Relaxed structures from a DFT study of the aqueous equilibrium [TaO(OH)3(H2O)2] + C3H7NO2 ⇌ [Ta(C3H7NO2)(OH)5] + H2O; ligand, in any protonation state: β-alaninate

They can include metastable forms and fragments. Learned potentials proposed many of the starting structures.

A dissolved species (3 C, 12 H, 1 N, 7 O and 1 Ta atoms, singlet), relaxed in B3LYP-D4 in a continuum of water:
24
pbc="F F F"
Ta 0.147 1.77 -0.84
N 0.799 -2.075 -0.005
C 0.351 -1.937 1.415
C -1.125 -1.571 1.565
C -1.463 -0.169 1.091
O -1.007 0.122 -0.083
O -2.122 0.62 1.786
H 1.727 -2.514 -0.04
H 0.878 -1.163 -0.525
H 1.002 -1.187 1.884
H 0.533 -2.905 1.898
H -1.4 -1.677 2.623
H -1.745 -2.282 0.991
O 1.115 3.344 -1.477
O -0.91 1.649 -2.482
O 1.271 0.232 -1.592
O -1.129 2.812 0.228
O 1.402 1.545 0.659
H 0.163 -2.681 -0.54
H 0.837 3.791 -2.29
H -0.791 1.136 -3.292
H 1.023 -0.093 -2.47
H -1.7 2.308 0.844
H 2.143 0.922 0.65

A dissolved species (3 C, 10 H, 1 N, 6 O and 1 Ta atoms, singlet), relaxed in B3LYP-D4 in a continuum of water:
21
pbc="F F F"
Ta 1.27 0.807 -0.354
N -0.92 0.867 0.462
C -1.479 -0.358 1.08
C -1.477 -1.543 0.121
C -0.104 -2.08 -0.236
O 0.076 -3.277 -0.474
O 0.872 -1.221 -0.294
H -1.536 1.167 -0.301
H -0.957 1.623 1.151
H -2.512 -0.168 1.409
H -0.882 -0.588 1.975
H -1.969 -1.26 -0.828
H -2.066 -2.367 0.547
O 1.741 0.539 1.519
O 0.413 0.686 -2.107
O 3.103 0.698 -0.99
O 1.125 2.716 -0.255
H 1.572 -0.246 2.06
H -0.03 -0.082 -2.492
H 3.335 0.732 -1.93
H 0.425 3.354 -0.063

A dissolved species (3 C, 10 H, 1 N, 6 O and 1 Ta atoms, singlet), relaxed in B3LYP-D4 in a continuum of water:
21
pbc="F F F"
Ta -1.581 2.059 -0.804
N 0.753 -2.301 1.136
C 1.831 -1.688 0.301
C 1.832 -0.173 0.417
C 0.558 0.491 -0.044
O 0.553 1.751 -0.259
O -0.511 -0.159 -0.193
H -0.162 -1.919 0.844
H 0.728 -3.324 1.033
H 1.653 -2.013 -0.732
H 2.787 -2.103 0.643
H 2.002 0.141 1.463
H 2.672 0.233 -0.165
O -3.441 1.515 -1.149
O -1.607 3.804 -1.09
O -1.82 2.037 1.172
O -0.949 1.435 -2.584
H 0.877 -2.092 2.137
H -3.686 0.581 -1.062
H -1.765 1.215 1.68
H -0.723 0.508 -2.745

A dissolved species (3 C, 12 H, 1 N, 7 O and 1 Ta atoms, singlet), relaxed in B3LYP-D4 in a continuum of water:
24
pbc="F F F"
Ta -1.299 1.821 0.424
N 0.99 -1.047 -1.716
C 1.554 -1.616 -0.454
C 0.479 -2.266 0.402
C -0.597 -1.31 0.901
O -0.25 -0.085 1.046
O -1.746 -1.737 1.138
H 1.74 -0.68 -2.314
H 0.502 -1.768 -2.263
H 2.314 -2.355 -0.739
H 2.048 -0.792 0.075
H -0.001 -3.102 -0.129
H 0.97 -2.697 1.291
O -2.047 3.335 -0.132
O -0.883 2.386 2.286
O -0.766 1.027 -1.363
O 0.871 2.524 0.181
O -2.931 0.788 0.715
H 1.411 2.003 -0.437
H -2.75 -0.146 0.966
H 0.307 -0.248 -1.554
H -0.949 1.551 -2.155
H 1.394 2.624 0.993
H -0.361 1.786 2.838

A dissolved species with 12 outer waters (3 C, 34 H, 1 N, 18 O and 1 Ta atoms, singlet), relaxed in B3LYP-D4 in a continuum of water:
57
pbc="F F F"
Ta 0.492 0.983 -0.246
N -1.614 0.918 0.772
C -2.022 -0.32 1.474
C -2.111 -1.517 0.532
C -0.795 -1.957 -0.071
O -0.545 -3.164 -0.252
O 0.05 -1.049 -0.414
H -2.323 1.148 0.07
H -1.647 1.694 1.44
H -3.005 -0.173 1.946
H -1.295 -0.514 2.274
H -2.779 -1.275 -0.314
H -2.558 -2.37 1.057
O 1.13 0.521 1.523
O -0.622 1.07 -1.941
O 2.194 0.84 -1.14
O 0.371 2.842 -0.003
H 1.309 -0.398 1.884
H -1.012 0.253 -2.284
H 2.5 1.323 -1.969
H -0.372 3.505 0.157
O -1.712 4.368 0.367
H -2.227 3.885 -0.321
H -1.989 4.003 1.24
O 2.93 -1.668 -2.029
H 2.145 -1.996 -2.496
H 2.64 -0.803 -1.649
O 4.184 -0.383 -4.201
H 3.857 -0.788 -5.018
H 3.797 -0.926 -3.476
O -1.437 -4.858 1.712
H -1.164 -4.322 0.929
H -0.887 -5.656 1.675
O -2.666 2.955 -1.816
H -1.957 2.274 -1.905
H -3.494 2.452 -1.786
O 0.235 2.083 3.599
H 0.561 1.509 2.862
H 0.15 1.489 4.36
O 1.706 -1.887 2.45
H 1.941 -2.432 1.662
H 0.917 -2.327 2.849
O 0.376 2.405 -4.124
H 0.036 1.949 -4.908
H -0.019 1.922 -3.355
O 2.992 1.991 -3.376
H 3.387 1.198 -3.808
H 2.106 2.124 -3.793
O 2.229 -3.402 0.155
H 1.274 -3.433 -0.075
H 2.607 -2.818 -0.537
O -0.525 -3.055 3.587
H -0.3 -3.529 4.401
H -0.86 -3.752 2.969
O -2.081 3.361 2.918
H -1.268 2.881 3.218
H -2.827 2.825 3.225

A dissolved species with 12 outer waters (3 C, 34 H, 1 N, 18 O and 1 Ta atoms, singlet), relaxed in B3LYP-D4 in a continuum of water:
57
pbc="F F F"
Ta -0.529 0.075 0.602
N -2.542 -0.028 1.713
C -2.742 -1.018 2.802
C -2.477 -2.445 2.337
C -1.038 -2.724 1.953
O -0.595 -3.878 1.903
O -0.296 -1.696 1.678
H -3.269 -0.16 0.994
H -2.701 0.912 2.088
H -3.773 -0.945 3.177
H -2.065 -0.751 3.626
H -3.098 -2.685 1.456
H -2.768 -3.156 3.123
O 0.457 0.938 2.005
O -1.352 -1.029 -0.802
O 1.161 -0.091 -0.41
O -1.269 1.71 -0.119
H 1.401 0.984 2.313
H -0.815 -1.445 -1.516
H 1.114 -0.635 -1.241
H -0.767 2.553 0.032
O 3.11 1.045 2.418
H 3.155 1.588 1.601
H 3.26 0.133 2.085
O 0.631 -1.693 -2.497
H 1.11 -2.554 -2.543
H 0.658 -1.222 -3.362
O 0.396 3.85 -0.002
H 1.247 3.343 0.019
H 0.434 4.473 0.74
O 3.105 -1.428 1.005
H 3.907 -1.448 0.46
H 2.437 -0.943 0.459
O 2.592 2.227 -0.093
H 2.141 1.38 -0.336
H 3.227 2.404 -0.803
O 0.382 0.086 -4.556
H 1.207 0.521 -4.817
H -0.083 0.744 -3.977
O -1.002 1.845 -2.973
H -1.118 1.645 -2.021
H -0.638 2.761 -2.972
O 1.909 -3.967 0.62
H 2.331 -3.102 0.818
H 1.035 -3.933 1.073
O -0.029 4.44 -2.669
H 0.83 4.62 -3.08
H 0.164 4.342 -1.707
O 1.797 -4.126 -2.11
H 1.838 -4.089 -1.118
H 2.712 -4.27 -2.395
O -1.165 2.923 3.193
H -0.581 2.246 2.787
H -1.587 3.353 2.434
O -4.077 -0.788 -0.936
H -3.101 -0.905 -1.018
H -4.271 0.014 -1.444

A dissolved species with 12 outer waters (3 C, 36 H, 1 N, 19 O and 1 Ta atoms, singlet), relaxed in B3LYP-D4 in a continuum of water:
60
pbc="F F F"
Ta -1.431 1.169 -1.169
N 0.613 -1.836 0.831
C -0.291 -1.896 2.013
C -1.735 -2.25 1.651
C -2.413 -1.123 0.895
O -1.874 -0.814 -0.232
O -3.396 -0.521 1.372
H 1.532 -1.431 1.11
H 0.237 -1.226 0.084
H -0.24 -0.922 2.516
H 0.12 -2.655 2.692
H -2.285 -2.457 2.578
H -1.757 -3.159 1.029
O -1.064 2.868 -1.914
O -2.18 0.394 -2.783
O 0.298 0.167 -1.605
O -3.104 1.649 -0.295
O -0.377 1.52 0.53
H 0.748 -2.781 0.427
H -0.305 3.502 -2.064
H -1.695 0.13 -3.603
H 0.281 -0.424 -2.373
H -3.475 1.004 0.348
H 0.481 1.087 0.635
O 0.95 4.527 -2.315
H 1.284 4.458 -3.222
H 1.69 4.196 -1.734
O 1.796 1.707 3.409
H 2.137 1.026 2.788
H 0.827 1.544 3.467
O 2.807 3.596 -0.597
H 2.842 2.624 -0.755
H 2.257 3.681 0.221
O -0.975 1.637 3.229
H -1.677 1.022 3.535
H -0.925 1.543 2.25
O 2.759 0.846 -0.924
H 1.841 0.577 -1.228
H 3.376 0.458 -1.563
O 2.799 -0.193 1.582
H 3.679 -0.522 1.819
H 2.895 0.203 0.677
O -1.231 -3.05 -1.868
H -0.71 -3.628 -1.27
H -1.447 -2.26 -1.329
O 1.081 3.708 1.542
H 1.45 3.132 2.25
H 0.423 3.115 1.117
O 0.564 -2.348 -3.769
H -0.065 -2.617 -3.047
H 1.423 -2.229 -3.339
O 0.499 -4.527 -0.208
H 0.139 -5.166 0.428
H 1.198 -5.006 -0.681
O -0.764 -0.322 -5.008
H -0.19 -1.023 -4.609
H -0.161 0.403 -5.232
O -3.105 -0.003 4.058
H -3.317 -0.289 3.139
H -2.837 -0.815 4.514

A dissolved species with 12 outer waters (3 C, 36 H, 1 N, 19 O and 1 Ta atoms, singlet), relaxed in B3LYP-D4 in a continuum of water:
60
pbc="F F F"
Ta 0.902 0.935 0.955
N -1.173 -2.623 0.569
C -0.591 -3.159 1.833
C -1.063 -2.367 3.043
C -0.721 -0.889 2.984
O 0.389 -0.582 2.404
O -1.505 -0.044 3.458
H -0.872 -1.641 0.374
H -2.22 -2.607 0.579
H 0.501 -3.124 1.73
H -0.9 -4.208 1.922
H -0.569 -2.783 3.938
H -2.147 -2.472 3.195
O 1.103 2.349 -0.351
O -0.516 0.07 -0.177
O 2.073 -0.546 0.133
O -0.411 1.967 2
O 2.5 1.484 1.868
H -0.882 -3.189 -0.237
H 0.437 2.493 -1.078
H -0.408 -0.343 -1.062
H 1.593 -1.327 -0.177
H -0.912 1.467 2.684
H 3.459 1.506 1.634
O -3.471 -0.99 -2.178
H -3.654 -1.473 -1.343
H -2.52 -1.144 -2.364
O -2.221 3.674 0.785
H -2.598 3.041 0.147
H -1.543 3.13 1.249
O 3.71 2.804 -1.2
H 4.258 2.443 -0.472
H 2.788 2.756 -0.857
O 0.732 0.765 -3.809
H 0.938 0.825 -4.754
H 1.605 0.654 -3.337
O -2.778 1.336 -0.766
H -3.185 0.654 -1.346
H -1.931 0.896 -0.478
O 2.989 0.369 -2.384
H 3.351 1.245 -2.113
H 2.655 0.002 -1.533
O -0.684 -1.198 -2.615
H -0.193 -0.558 -3.19
H -0.244 -2.053 -2.735
O -0.691 2.659 -2.349
H -1.489 2.235 -1.974
H -0.289 1.995 -2.955
O -3.825 0.29 1.679
H -3.49 0.78 0.895
H -3.067 0.237 2.292
O 4.678 -1.114 0.457
H 3.701 -0.954 0.336
H 4.992 -1.421 -0.407
O 5.056 1.511 0.924
H 5.835 1.726 1.458
H 5.094 0.535 0.742
O -3.924 -2.101 0.388
H -4.675 -2.651 0.655
H -3.977 -1.27 0.931
